Relaxed structures from a DFT study of these cases:
- dichlorobis(cyclopentadienyl)hafnium adsorbed on a full inhibitor layer of bis(dimethylamino)dimethylsilane (bound by SiMe2(NMe2)2 + H* → SiC4H12N* + C2H7N; 1.7 per nm²) on amorphous HfO2 with 6.7 OH per nm²
- the reaction O-H* + HfCp2Cl2 → O-Hf(C5H5)2Cl* + HCl (HfCp2Cl2 = dichlorobis(cyclopentadienyl)hafnium) at a full inhibitor layer of bis(dimethylamino)dimethylsilane (bound by SiMe2(NMe2)2 + H* → SiC4H12N* + C2H7N; 1.7 per nm²) on amorphous HfO2 with 6.7 OH per nm²
- the reaction O-H* + HfCp2Cl2 → O-Hf(C5H5)Cl2* + CpH (HfCp2Cl2 = dichlorobis(cyclopentadienyl)hafnium) at a full inhibitor layer of bis(dimethylamino)dimethylsilane (bound by SiMe2(NMe2)2 + H* → SiC4H12N* + C2H7N; 1.7 per nm²) on amorphous HfO2 with 6.7 OH per nm²
- the reaction O-[C4H12NSi]* + HfCp2Cl2 → O-Hf(C5H5)2Cl* + [C4H12NSi]Cl (HfCp2Cl2 = dichlorobis(cyclopentadienyl)hafnium) at a full inhibitor layer of bis(dimethylamino)dimethylsilane (bound by SiMe2(NMe2)2 + H* → SiC4H12N* + C2H7N; 1.7 per nm²) on amorphous HfO2 with 6.7 OH per nm²
- dichlorobis(cyclopentadienyl)hafnium adsorbed on a full inhibitor layer of bis(dimethylamino)dimethylsilane (bound by SiMe2(NMe2)2 + H* → SiC4H12N* + C2H7N; 1.7 per nm²), less one molecule per cell, on amorphous HfO2 with 6.7 OH per nm²
- the reaction O-H* + HfCp2Cl2 → O-Hf(C5H5)2Cl* + HCl (HfCp2Cl2 = dichlorobis(cyclopentadienyl)hafnium) at a full inhibitor layer of bis(dimethylamino)dimethylsilane (bound by SiMe2(NMe2)2 + H* → SiC4H12N* + C2H7N; 1.7 per nm²), less one molecule per cell, on amorphous HfO2 with 6.7 OH per nm²
- the reaction O-H* + HfCp2Cl2 → O-Hf(C5H5)Cl2* + CpH (HfCp2Cl2 = dichlorobis(cyclopentadienyl)hafnium) at a full inhibitor layer of bis(dimethylamino)dimethylsilane (bound by SiMe2(NMe2)2 + H* → SiC4H12N* + C2H7N; 1.7 per nm²), less one molecule per cell, on amorphous HfO2 with 6.7 OH per nm²
- the reaction O-[C4H12NSi]* + HfCp2Cl2 → O-Hf(C5H5)2Cl* + [C4H12NSi]Cl (HfCp2Cl2 = dichlorobis(cyclopentadienyl)hafnium) at a full inhibitor layer of bis(dimethylamino)dimethylsilane (bound by SiMe2(NMe2)2 + H* → SiC4H12N* + C2H7N; 1.7 per nm²), less one molecule per cell, on amorphous HfO2 with 6.7 OH per nm²

They can include metastable forms and reference structures, such as a clean host or a free molecule. Learned potentials proposed many of the starting structures, and made any amorphous part.

A slab (C9Cl2H29Hf29NO63Si), relaxed in r2SCAN+rVV10 with the first 49 atoms held:
134
Lattice="11.0452 0 0 -0.3012 10.8186 0 0 0 30" pbc="T T F"
H 3.936 6.808 6
O 4.147 7.473 6.655
H 0.503 1.544 7.021
H 2.618 3.776 7.005
O 1.034 0.885 7.479
O 1.971 3.436 7.627
H 6.892 8.544 7.691
O 1.544 9.102 7.87
O 9.528 8.735 8.066
Hf 3.057 7.979 8.209
H 4.377 10.627 8.22
O 2.018 6.307 8.3
O 4.565 9.685 8.312
O 6.901 8.257 8.61
Hf -0.088 9.996 8.559
O 10.165 4.413 8.75
Hf 2.333 1.742 8.914
O 4.261 1.958 8.916
Hf 1.026 4.792 8.981
H 6.879 6.044 8.958
O 9.872 0.572 9.287
O 6.962 5.309 9.578
O 7.571 2.533 9.751
Hf 8.725 8.243 9.782
O 1.72 0.124 9.932
Hf 5.617 9.168 10.042
O 1.548 3.061 10.13
Hf 8.717 4.309 10.109
O 3.958 7.954 10.117
Hf 5.618 2.347 10.356
O 9.403 6.454 10.389
O 10.53 9.066 10.431
O 5.564 0.263 10.567
Hf 8.797 1.012 10.78
O 7.66 9.826 10.836
O 0.983 5.385 10.872
O 5.046 4.194 10.951
O 6.887 7.56 10.973
O 9.74 2.813 11.216
Hf 6.206 5.764 11.69
O 1.466 8.172 11.661
Hf 0.733 10.249 11.7
Hf -0.152 6.857 11.828
Hf 0.517 3.438 11.92
O 7.726 4.499 11.956
O 4.279 2.079 12.061
O 6.846 1.814 12.203
Hf 3.387 7.977 12.179
O 5.192 9.052 12.168
O 9.969 0.163 12.256
O 0.996 1.474 12.338
O 4.18 6.114 12.337
O 2.8 10.17 12.547
Hf 5.156 0.299 12.631
O 10.291 5.049 12.597
Hf 7.383 8.701 12.747
Hf 4.046 3.992 12.78
O 9.405 8.097 12.789
O 2.102 3.9 13.14
O 6.733 6.89 13.471
O 6.688 10.462 13.5
Hf 7.489 3.132 13.605
O 5.79 4.264 13.62
O 0.456 9.905 13.732
O 0.38 6.88 13.925
Hf 10.797 1.064 13.987
O 8.868 1.725 14.232
O -0.052 3.161 14.153
O 3.015 8.108 14.241
O 4.42 0.178 14.517
Hf 10.219 5.147 14.585
O 8.269 4.711 14.794
Hf 10.155 8.592 14.75
O 7.947 8.765 14.835
Hf 2.259 10.08 14.752
H 5.803 4.853 14.964
O 3.203 5.193 15.037
Hf 7.926 0.144 15.144
O 1.578 1.234 15.079
O 6.588 1.888 15.115
Hf 1.866 3.333 15.113
O 3.91 2.864 15.212
Hf 7.416 6.692 15.372
Hf 1.925 6.806 15.384
O 9.636 10.521 15.392
O 9.452 6.836 15.625
O 0.763 5.056 15.792
O 5.879 5.289 15.889
O 0.998 8.623 15.873
Hf 4.939 1.347 16.075
O 3.166 10.632 16.693
O 6.249 10.708 16.703
Hf 4.171 4.638 16.803
O 6.614 7.676 16.931
H 6.139 9.772 16.962
Cl 10.024 2.832 17.159
O 2.306 3.539 17.247
O 2.988 6.464 17.157
H 6.021 7.181 17.509
H 2.703 10.459 17.515
O 4.933 2.755 17.61
H 2.985 6.821 18.047
H 1.007 0.243 18.13
H 7.643 3.722 18.362
H 5.36 2.904 18.51
Hf 0.884 3.321 18.503
O 4.892 5.366 18.557
H 7.569 2.058 18.929
C 1.101 0.896 18.989
H 3.265 1.458 19.025
H 7.877 6.071 19.116
C 7.518 3.104 19.252
C 2.279 1.526 19.46
Cl 0.563 5.413 19.545
H 10.036 1.03 19.682
C 0.022 1.322 19.808
H 8.366 3.299 19.926
N 6.227 3.377 19.88
Si 5.727 5.079 19.91
C 7.237 6.165 19.997
H 6.947 7.217 20.065
C 1.917 2.369 20.538
H 6.035 1.443 20.673
C 0.521 2.229 20.76
H 7.848 5.932 20.874
C 5.976 2.487 21.003
H 2.583 3.007 21.099
H 3.692 4.851 21.336
H 4.979 2.653 21.411
C 4.652 5.365 21.406
H -0.056 2.762 21.501
H 4.429 6.433 21.477
H 6.703 2.616 21.818
H 5.137 5.068 22.339

A slab (C14Cl2H35Hf29NO63Si), relaxed in r2SCAN+rVV10 with the first 49 atoms held:
145
Lattice="11.0452 0 0 -0.3012 10.8186 0 0 0 30" pbc="T T F"
H 3.936 6.808 6
O 4.147 7.473 6.655
H 0.503 1.544 7.021
H 2.618 3.776 7.005
O 1.034 0.885 7.479
O 1.971 3.436 7.627
H 6.892 8.544 7.691
O 1.544 9.102 7.87
O 9.528 8.735 8.066
Hf 3.057 7.979 8.209
H 4.377 10.627 8.22
O 2.018 6.307 8.3
O 4.565 9.685 8.312
O 6.901 8.257 8.61
Hf -0.088 9.996 8.559
O 10.165 4.413 8.75
Hf 2.333 1.742 8.914
O 4.261 1.958 8.916
Hf 1.026 4.792 8.981
H 6.879 6.044 8.958
O 9.872 0.572 9.287
O 6.962 5.309 9.578
O 7.571 2.533 9.751
Hf 8.725 8.243 9.782
O 1.72 0.124 9.932
Hf 5.617 9.168 10.042
O 1.548 3.061 10.13
Hf 8.717 4.309 10.109
O 3.958 7.954 10.117
Hf 5.618 2.347 10.356
O 9.403 6.454 10.389
O 10.53 9.066 10.431
O 5.564 0.263 10.567
Hf 8.797 1.012 10.78
O 7.66 9.826 10.836
O 0.983 5.385 10.872
O 5.046 4.194 10.951
O 6.887 7.56 10.973
O 9.74 2.813 11.216
Hf 6.206 5.764 11.69
O 1.466 8.172 11.661
Hf 0.733 10.249 11.7
Hf -0.152 6.857 11.828
Hf 0.517 3.438 11.92
O 7.726 4.499 11.956
O 4.279 2.079 12.061
O 6.846 1.814 12.203
Hf 3.387 7.977 12.179
O 5.192 9.052 12.168
O 9.967 0.178 12.265
O 1.001 1.494 12.352
O 4.168 6.135 12.357
Hf 5.15 0.309 12.642
O 10.279 5.046 12.605
O 2.784 10.183 12.578
Hf 7.372 8.71 12.744
Hf 4.038 3.936 12.806
O 9.4 8.1 12.783
O 2.06 4.105 13.185
O 6.745 6.907 13.466
O 6.684 10.481 13.493
Hf 7.417 3.183 13.611
O 5.778 4.382 13.625
O 0.434 9.888 13.731
O 0.389 6.882 13.921
Hf 10.757 1.059 13.995
O -0.047 3.144 14.183
O 3.024 8.071 14.246
O 8.828 1.769 14.286
O 4.463 0.086 14.558
O 3.829 2.737 14.573
Hf 10.24 5.145 14.588
Hf 10.127 8.604 14.724
Hf 2.252 10.085 14.748
O 7.929 8.772 14.823
O 8.267 4.719 14.884
O 1.564 1.166 15.041
O 6.479 1.954 15.041
Hf 7.844 0.206 15.149
Hf 1.88 3.284 15.091
H 5.495 5.188 15.287
Hf 7.431 6.692 15.367
Hf 1.931 6.822 15.385
O 9.576 10.531 15.389
O 3.207 5.06 15.51
O 9.48 6.844 15.61
O 0.794 5.056 15.782
Hf 4.713 1.559 15.934
O 0.991 8.586 15.884
O 5.728 5.658 16.125
O 6.439 0.104 16.714
O 3.096 10.728 16.711
O 3.046 2.767 16.897
H 5.9 10.045 17.041
H 6.289 3.483 17.065
O 7.113 7.67 17.124
O 3.003 6.817 17.239
O 5.391 3.221 17.299
Hf 3.969 4.838 17.304
H 7.806 8.303 17.332
H 2.698 0.056 17.355
Cl -0.049 2.732 17.431
H 2.554 2.463 17.665
H 0.119 6.452 17.759
H 2.938 7.52 17.886
H 6.953 5.631 17.978
H 9.165 4.789 18.266
H 5.293 7.633 18.318
C -0.124 6.056 18.73
O 2.612 4.423 18.791
H 0.89 0.586 18.991
C 9.845 5.181 19.004
C 6.743 5.452 19.023
H 6.945 4.404 19.256
N 5.312 5.764 19.317
C 5.116 7.24 19.317
Hf 0.901 3.832 19.449
H 7.413 6.092 19.601
H 4.106 7.463 19.662
C 1.011 1.244 19.837
H 3.196 1.621 19.891
H 4.885 2.88 19.942
C 0.563 6.289 19.935
H 5.83 7.73 19.99
H 1.452 6.887 20.053
C 2.214 1.8 20.301
C 9.863 4.873 20.378
H 9.952 1.499 20.51
C -0.047 1.731 20.641
C 5.259 3.257 20.892
H 9.188 4.203 20.889
H 6.31 2.971 20.974
Si 5.135 5.105 20.961
C -0.07 5.544 20.958
C 1.907 2.646 21.401
C 0.512 2.571 21.624
H 4.725 2.772 21.709
Cl 3.363 5.785 21.796
H 7.43 5.494 21.862
H 2.603 3.216 21.991
H 0.225 5.519 21.995
C 6.416 5.803 22.118
H 6.39 6.893 22.152
H -0.027 3.083 22.405
H 6.195 5.443 23.126

A slab (C10ClH23Hf29O63), relaxed in r2SCAN+rVV10 with the first 49 atoms held:
126
Lattice="11.0452 0 0 -0.3012 10.8186 0 0 0 30" pbc="T T F"
H 3.936 6.808 6
O 4.147 7.473 6.655
H 0.503 1.544 7.021
H 2.618 3.776 7.005
O 1.034 0.885 7.479
O 1.971 3.436 7.627
H 6.892 8.544 7.691
O 1.544 9.102 7.87
O 9.528 8.735 8.066
Hf 3.057 7.979 8.209
H 4.377 10.627 8.22
O 2.018 6.307 8.3
O 4.565 9.685 8.312
O 6.901 8.257 8.61
Hf -0.088 9.996 8.559
O 10.165 4.413 8.75
Hf 2.333 1.742 8.914
O 4.261 1.958 8.916
Hf 1.026 4.792 8.981
H 6.879 6.044 8.958
O 9.872 0.572 9.287
O 6.962 5.309 9.578
O 7.571 2.533 9.751
Hf 8.725 8.243 9.782
O 1.72 0.124 9.932
Hf 5.617 9.168 10.042
O 1.548 3.061 10.13
Hf 8.717 4.309 10.109
O 3.958 7.954 10.117
Hf 5.618 2.347 10.356
O 9.403 6.454 10.389
O 10.53 9.066 10.431
O 5.564 0.263 10.567
Hf 8.797 1.012 10.78
O 7.66 9.826 10.836
O 0.983 5.385 10.872
O 5.046 4.194 10.951
O 6.887 7.56 10.973
O 9.74 2.813 11.216
Hf 6.206 5.764 11.69
O 1.466 8.172 11.661
Hf 0.733 10.249 11.7
Hf -0.152 6.857 11.828
Hf 0.517 3.438 11.92
O 7.726 4.499 11.956
O 4.279 2.079 12.061
O 6.846 1.814 12.203
Hf 3.387 7.977 12.179
O 5.192 9.052 12.168
O 9.97 0.183 12.262
O 1.002 1.495 12.36
O 4.177 6.134 12.354
Hf 5.159 0.308 12.647
O 10.286 5.045 12.611
O 2.784 10.193 12.573
Hf 4.035 3.946 12.808
O 9.415 8.112 12.817
Hf 7.381 8.684 12.753
O 2.058 4.052 13.14
O 6.777 6.886 13.466
O 6.708 10.461 13.483
Hf 7.461 3.163 13.59
O 5.8 4.357 13.612
O 0.444 9.915 13.737
O 0.413 6.857 13.922
Hf 10.769 1.067 13.997
O -0.049 3.154 14.204
O 3.006 8.105 14.246
O 8.843 1.765 14.3
O 4.475 0.072 14.557
O 3.848 2.754 14.629
Hf 10.264 5.144 14.602
Hf 10.155 8.627 14.758
Hf 2.256 10.098 14.761
O 8.306 4.713 14.861
H 5.708 5.066 14.923
O 7.908 8.753 14.891
O 6.487 1.901 14.979
Hf 7.843 0.188 15.148
O 1.542 1.22 15.092
Hf 1.889 3.327 15.072
O 3.194 5.17 15.197
Hf 7.508 6.699 15.399
Hf 1.922 6.828 15.371
O 9.579 10.534 15.388
O 9.537 6.851 15.628
O 5.815 5.537 15.835
Hf 4.742 1.549 15.941
O 0.788 4.992 15.861
O 0.988 8.631 15.871
O 3.387 0.008 16.71
O 6.449 0.119 16.722
H 6.42 3.329 16.947
Hf 4.227 4.907 16.93
O 2.958 3.125 16.982
O 3.095 6.762 17.126
H 5.894 10.092 17.11
O 5.496 3.16 17.164
O 7.041 7.31 17.258
H 2.733 0.184 17.394
H 7.656 7.88 17.726
H 2.658 2.874 17.876
H 3.105 7.278 17.933
O 4.181 5.084 18.904
H 1.386 5.972 19.487
H 6.822 4.862 19.745
H 6.048 2.302 19.757
Cl 2.774 2.263 19.945
C 1.78 5.817 20.481
C 5.964 2.992 20.583
C 6.375 4.337 20.577
Hf 3.859 4.376 20.649
H 3.276 7.46 20.699
H 0.719 3.985 21.143
C 2.784 6.591 21.111
C 1.435 4.764 21.35
C 5.364 2.722 21.844
C 5.992 4.92 21.807
H 4.931 1.781 22.146
H 6.17 5.942 22.107
C 3.05 6.015 22.375
C 2.223 4.876 22.521
C 5.392 3.904 22.603
H 3.756 6.384 23.102
H 2.194 4.212 23.372
H 5.004 4.027 23.602
